Relaxed structures: P-6m2 MoP(10-10) on P42/mnm CoF2(110)

2 cells of MoP(10-10) on 1 of CoF2(110), with [0001] along [001]; the film is strained by +1.4% and +0.0% in the plane and −0.3% along its normal. The learned potential PET-MAD placed the film on the substrate, for up to three pairs of terminations. DFT then relaxed up to 6 Å on each side of the interface, with the rest of the substrate held and the rest of the film rigid, and the same atoms of each slab alone.

The interface (12 Co, 24 F, 10 Mo and 10 P atoms), relaxed in r2SCAN+rVV10:
56
Lattice="3.1789 0 0 0 6.5501 0 0 0 46.08" pbc="T T F"
F 0.004 6.546 6.821
Co 1.594 0.004 7.941
F 1.594 2.069 7.967
F 1.592 4.491 7.987
Co 0.004 3.278 8.184
F 0.001 0.012 9.379
F 0.001 3.269 10.142
Co 3.178 0 11.365
F 1.588 1.29 11.415
Co 1.591 3.274 11.448
F 1.589 5.258 11.409
F 0 3.275 12.703
F 0 0 13.404
Co 1.589 0 14.691
F 1.589 1.988 14.691
Co 0 3.275 14.691
F 1.589 4.562 14.691
F 0 0 15.978
F 0 3.275 16.679
Co 0 0 17.966
F 1.589 1.287 17.966
Co 1.589 3.275 17.966
F 1.589 5.263 17.966
F 0 3.275 19.253
F 0 0 19.954
F 1.59 1.999 21.223
Co 0.001 3.285 21.194
F 1.591 4.571 21.222
Co 1.59 0.009 21.303
F 0.001 0.015 22.611
F 0.001 3.316 23.168
Co 1.591 3.318 24.372
F 1.592 1.338 24.49
F 1.592 5.283 24.561
Co 0.002 0.057 24.726
F 0.001 3.261 25.688
P 0.002 6.522 27.157
P 0.002 3.254 27.582
Mo 1.591 1.556 28.389
Mo 1.591 4.949 28.393
P 0.002 1.611 30.226
P 0.002 4.903 30.228
Mo 1.592 3.257 31.138
Mo 1.592 6.533 31.149
P 0.002 3.26 33.003
P 0.002 6.535 33.003
Mo 1.592 1.622 33.926
Mo 1.592 4.897 33.926
P 3.178 1.622 35.794
P 3.178 4.897 35.794
Mo 1.59 3.258 36.709
Mo 1.59 6.534 36.709
P 0.001 3.256 38.617
P 0.001 6.531 38.617
Mo 1.59 1.619 39.297
Mo 1.59 4.895 39.297

The slab of P42/mnm CoF2(110) alone (12 Co and 24 F atoms), relaxed in r2SCAN+rVV10:
36
Lattice="3.1789 0 0 0 6.5501 0 0 0 33.6" pbc="T T F"
F 0.004 6.546 7.292
Co 1.594 0.004 8.413
F 1.594 2.069 8.439
F 1.592 4.491 8.459
Co 0.004 3.278 8.656
F 0.001 0.012 9.85
F 0.001 3.269 10.613
Co 3.178 0 11.837
F 1.588 1.29 11.886
Co 1.591 3.274 11.92
F 1.589 5.258 11.881
F 0 3.275 13.175
F 0 0 13.875
Co 1.589 0 15.163
F 1.589 1.988 15.163
Co 0 3.275 15.163
F 1.589 4.562 15.163
F 0 0 16.45
F 0 3.275 17.151
Co 0 0 18.438
F 1.589 1.287 18.438
Co 1.589 3.275 18.438
F 1.589 5.263 18.438
F 0 3.275 19.725
F 0 0 20.426
F 1.59 1.983 21.73
Co 0 3.277 21.75
F 1.59 4.566 21.717
Co 1.59 6.549 21.691
F 0.001 6.544 22.992
F 0.001 3.286 23.738
Co 0.002 0.014 24.957
F 1.592 1.225 25.112
Co 1.591 3.287 25.144
F 1.592 5.332 25.116
F 0.001 3.222 26.29

The strained slab of P-6m2 MoP(10-10) alone (10 Mo and 10 P atoms), relaxed in r2SCAN+rVV10:
20
Lattice="3.1789 0 0 0 6.5501 0 0 0 25.6" pbc="T T F"
P 0.004 0.006 6.827
P 0.004 3.282 6.826
Mo 1.594 1.644 7.847
Mo 1.594 4.919 7.847
P 0.004 1.644 9.663
P 0.004 4.919 9.663
Mo 1.594 0.006 10.581
Mo 1.594 3.281 10.58
P 0.004 0.007 12.438
P 0.004 3.282 12.438
Mo 1.594 1.644 13.361
Mo 1.594 4.919 13.361
P 0.002 1.645 15.228
P 0.002 4.92 15.228
Mo 1.593 0.006 16.143
Mo 1.593 3.281 16.143
P 0.003 0.003 18.051
P 0.003 3.278 18.051
Mo 1.593 1.642 18.731
Mo 1.593 4.917 18.731
